Relaxed structures: R-3m TlBiS2(10-14) on I41/amd Mg2NF(001)

1 cell of TlBiS2(10-14) on 2 of Mg2NF(001), with [1-210] along [100]; the film is strained by +1.4% and −4.9% in the plane and +0.8% along its normal. The learned potential PET-MAD placed the film on the substrate, for up to three pairs of terminations. DFT then relaxed up to 6 Å on each side of the interface, with the rest of the substrate held and the rest of the film rigid, and the same atoms of each slab alone.

The interface (8 Bi, 16 F, 32 Mg, 16 N, 16 S and 8 Tl atoms), relaxed in r2SCAN+rVV10:
96
Lattice="4.1561 0 0 0 8.3123 0 0 0 56" pbc="T T F"
Mg 2.074 2.078 7.019
Mg 2.074 6.234 7.019
F 4.154 2.078 7.081
F 4.154 6.234 7.081
N 2.074 0 7.35
N 2.074 4.156 7.35
Mg 4.153 4.154 7.607
Mg 4.153 8.31 7.607
Mg 2.076 -0.001 9.446
Mg 2.076 4.155 9.446
N 4.155 0 9.822
N 4.155 4.156 9.822
F 2.077 2.076 9.879
F 2.077 6.233 9.879
Mg 4.154 2.077 10.211
Mg 4.154 6.234 10.211
Mg 0 0 11.954
Mg 0 4.156 11.954
F 2.078 0 12.322
N 0 2.078 12.322
F 2.078 4.156 12.322
N 0 6.234 12.322
Mg 2.078 2.078 12.691
Mg 2.078 6.234 12.691
Mg 0 2.078 14.45
Mg 0 6.234 14.45
F 0 0 14.819
N 2.078 2.078 14.819
F 0 4.156 14.819
N 2.078 6.234 14.819
Mg 2.078 0 15.188
Mg 2.078 4.156 15.188
Mg 2.078 2.078 16.947
Mg 2.078 6.234 16.947
N 2.078 0 17.316
F 0 2.078 17.316
N 2.078 4.156 17.316
F 0 6.234 17.316
Mg 0 0 17.684
Mg 0 4.156 17.684
Mg 2.078 0 19.443
Mg 2.078 4.156 19.443
N 0 0 19.812
F 2.078 2.078 19.812
N 0 4.156 19.812
F 2.078 6.234 19.812
Mg 0 2.078 20.181
Mg 0 6.234 20.181
Mg 4.156 0.005 21.97
Mg 4.155 4.152 21.99
N 4.155 2.07 22.256
N 0.007 6.245 22.301
F 2.077 4.181 22.366
F 2.077 8.291 22.382
Mg 2.075 2.075 22.592
Mg 2.085 6.24 22.589
F 4.152 4.171 24.257
Mg 4.136 2.08 24.383
Mg 4.155 6.231 24.435
F 4.149 8.299 24.395
N 2.072 2.076 24.741
N 2.098 6.244 24.92
Mg 1.974 4.092 25.043
Mg 1.99 0.066 25.051
S 0.374 4.305 27.184
Bi 2.23 6.204 27.357
S 0.389 8.161 27.414
Tl 2.401 2.095 27.68
Tl 0.242 3.851 30.439
S 2.302 6.104 30.395
Bi 0.279 7.96 30.579
S 2.302 1.56 30.767
S 0.243 7.894 33.333
Bi 2.32 1.472 33.5
Tl 2.32 5.629 33.501
S 0.242 3.359 33.665
S 2.321 1.41 36.342
Bi 0.242 3.3 36.51
Tl 0.242 7.457 36.511
S 2.32 5.187 36.675
S 0.243 3.238 39.352
Tl 2.32 0.973 39.52
Bi 2.32 5.128 39.52
S 0.242 7.015 39.684
S 2.321 5.066 42.362
Tl 0.242 2.801 42.53
Bi 0.242 6.956 42.529
S 2.32 0.531 42.694
S 0.246 6.789 45.441
Tl 2.323 4.553 45.509
Bi 2.321 0.309 45.647
S 0.243 2.286 45.827
S 2.317 0.327 48.331
Bi 0.24 2.364 48.413
S 2.319 4.159 48.507
Tl 0.245 6.428 49.02

The strained slab of R-3m TlBiS2(10-14) alone (8 Bi, 16 S and 8 Tl atoms), relaxed in r2SCAN+rVV10:
32
Lattice="4.1561 0 0 0 8.3123 0 0 0 35.84" pbc="T T F"
Tl 2.33 2.009 7.139
S 0.253 4.276 7.476
Bi 2.329 6.077 7.536
S 0.254 8.097 7.627
S 2.331 6.178 10.123
Bi 0.253 8.135 10.3
S 2.331 1.673 10.48
Tl 0.253 3.907 10.46
S 0.253 7.902 13.244
Bi 2.33 1.48 13.411
Tl 2.331 5.636 13.412
S 0.253 3.367 13.576
S 2.332 1.418 16.253
Bi 0.252 3.308 16.421
Tl 0.253 7.465 16.422
S 2.331 5.195 16.585
S 0.253 3.246 19.263
Tl 2.331 0.98 19.431
Bi 2.33 5.136 19.431
S 0.253 7.023 19.595
S 2.332 5.074 22.273
Tl 0.253 2.808 22.441
Bi 0.252 6.964 22.44
S 2.331 0.539 22.605
Tl 2.334 4.56 25.42
S 0.256 6.797 25.352
Bi 2.331 0.317 25.558
S 0.253 2.294 25.738
S 2.327 0.335 28.242
Bi 0.251 2.372 28.324
S 2.329 4.167 28.418
Tl 0.255 6.435 28.931
